Relaxed structures: GaAs/GaAs0.5625P0.375Sb0.0625 on GaAs(110)

Each layer is strained to the substrate's lattice, and an alloy is one quasirandom cell.

Bulk GaAs0.5625P0.375Sb0.0625, strained in its (110) plane (9 As, 16 Ga, 6 P and 1 Sb atoms), relaxed in r2SCAN+rVV10:
32
Lattice="7.9917 0 0 0 11.302 0 0 0 7.879" pbc="T T T"
Ga 4.047 0.044 0.985
As 1.996 4.193 1
As 5.996 4.194 0.999
Ga 7.99 5.652 0.987
As 1.997 9.942 0.999
P 5.995 9.945 1
Ga 7.94 11.295 0.999
Ga 3.996 5.588 1.075
P 4.013 1.391 2.967
As 7.98 1.399 2.969
Ga 2.034 2.736 2.957
Ga 5.964 2.782 3.003
As 4.012 7.09 2.976
As 7.976 7.093 2.97
Ga 2.002 8.508 3.007
Ga 5.991 8.557 2.958
Ga 4.051 5.538 4.843
Ga 3.999 0.002 4.923
As 1.998 4.195 4.91
P 5.995 4.188 4.908
Ga 7.937 5.602 4.921
P 1.996 9.945 4.906
P 5.996 9.945 4.91
Ga 7.99 11.251 4.908
Ga 5.947 2.801 6.844
Ga 1.917 8.587 6.839
P 4.013 1.391 6.88
As 7.98 1.397 6.879
Ga 2.049 2.756 6.892
Sb 4.006 7.091 6.882
As 7.97 7.1 6.877
Ga 6.062 8.635 6.893

A superlattice of the two layers (50 As, 64 Ga, 12 P and 2 Sb atoms), relaxed in r2SCAN:
128
Lattice="7.9917 0 0 0 11.302 0 0 0 31.7415" pbc="T T T"
Ga 3.999 0.046 0.932
Ga 7.99 0.045 1.036
As 1.985 4.196 1.011
As 6.005 4.196 0.994
Ga 7.99 5.651 0.982
As 1.987 9.934 0.982
As 6.005 9.935 0.991
Ga 3.996 5.571 1.134
As 0.001 1.418 3.046
As 3.994 1.416 2.976
Ga 1.991 2.824 3.026
Ga 6 2.819 3.012
As 0.002 7.068 2.98
As 3.995 7.068 3.05
Ga 2 8.49 2.974
Ga 5.992 8.484 2.978
Ga 3.996 -0.001 4.98
As 2 4.253 5.01
As 5.992 4.251 4.999
Ga 0 5.666 4.994
Ga 3.996 5.667 5.042
As 2 9.885 4.99
As 5.992 9.884 4.994
Ga 0 11.291 5.017
As 0 1.416 7.003
As 3.997 1.415 6.985
Ga 1.998 2.83 7
Ga 5.995 2.831 6.993
As 0 7.073 6.998
As 3.997 7.076 7.027
Ga 1.999 8.484 6.999
Ga 5.994 8.486 7.006
Ga 0 0.01 9.001
Ga 3.996 0.012 8.996
As 1.998 4.243 8.998
As 5.994 4.242 8.994
Ga 0 5.657 8.996
Ga 3.997 5.654 9.007
As 1.998 9.901 8.996
As 5.995 9.9 9.007
As 0.001 1.424 10.992
As 3.995 1.422 11.002
Ga 1.998 2.838 10.998
Ga 5.995 2.834 10.995
As 0.002 7.071 10.994
As 3.995 7.072 10.992
Ga 1.998 8.487 10.994
Ga 5.994 8.483 11.008
Ga 3.998 0.003 13.002
Ga 7.991 0.008 12.98
As 1.997 4.247 12.999
As 5.995 4.247 12.992
Ga 3.999 5.662 12.982
Ga 7.989 5.667 12.999
As 1.996 9.896 12.995
As 5.996 9.894 13.013
As 4.004 1.403 15.012
As 7.985 1.403 14.978
Ga 1.999 2.814 14.986
Ga 5.994 2.827 14.984
As 4.004 7.086 14.962
As 7.984 7.082 15.003
Ga 2.002 8.486 14.998
Ga 5.99 8.519 15.047
Ga 3.997 5.665 16.931
Ga 7.941 11.249 16.946
As 2.009 4.232 16.972
As 5.984 4.233 16.988
Ga 0 5.647 16.987
As 2.008 9.898 16.997
P 5.984 9.896 16.992
Ga 4.046 11.296 17.029
As 7.979 1.39 18.905
Ga 2.042 2.736 18.914
As 4.012 7.086 18.91
P 4.014 1.384 18.968
Ga 5.957 2.784 18.972
As 7.976 7.088 18.967
Ga 2 8.497 19.01
Ga 5.992 8.547 18.96
Ga 4.051 5.523 20.781
Ga 3.999 0 20.919
As 1.996 4.181 20.878
P 5.996 4.175 20.886
Ga 7.936 5.588 20.902
P 1.994 9.948 20.894
P 5.998 9.949 20.894
Ga 7.99 11.261 20.871
Ga 5.946 2.797 22.828
Sb 4.005 7.078 22.833
Ga 1.916 8.579 22.818
P 4.012 1.389 22.868
As 7.979 1.394 22.853
Ga 2.049 2.752 22.867
As 7.97 7.09 22.856
Ga 6.062 8.626 22.865
Ga 4.047 0.034 24.84
Ga 7.989 5.646 24.845
P 5.994 9.937 24.847
As 1.996 4.189 24.856
As 5.995 4.191 24.858
Ga 3.995 5.587 24.926
As 1.997 9.933 24.857
Ga 7.94 11.287 24.853
P 4.013 1.384 26.816
As 7.979 1.391 26.828
Ga 2.036 2.728 26.811
As 4.013 7.085 26.838
As 7.975 7.087 26.826
Ga 5.991 8.554 26.801
Ga 5.962 2.776 26.859
Ga 2.001 8.502 26.863
Ga 4.049 5.533 28.716
P 5.995 9.941 28.744
As 1.999 4.189 28.76
P 5.992 4.181 28.766
Ga 7.939 5.586 28.769
P 1.997 9.94 28.76
Ga -0.001 11.246 28.775
Ga 3.998 11.3 28.768
P 4.004 1.4 30.712
As 7.985 1.404 30.748
Ga 2.047 2.766 30.75
Ga 5.947 2.799 30.706
As 7.98 7.078 30.72
Ga 1.913 8.577 30.685
Ga 6.07 8.592 30.688
Sb 3.999 7.07 30.778
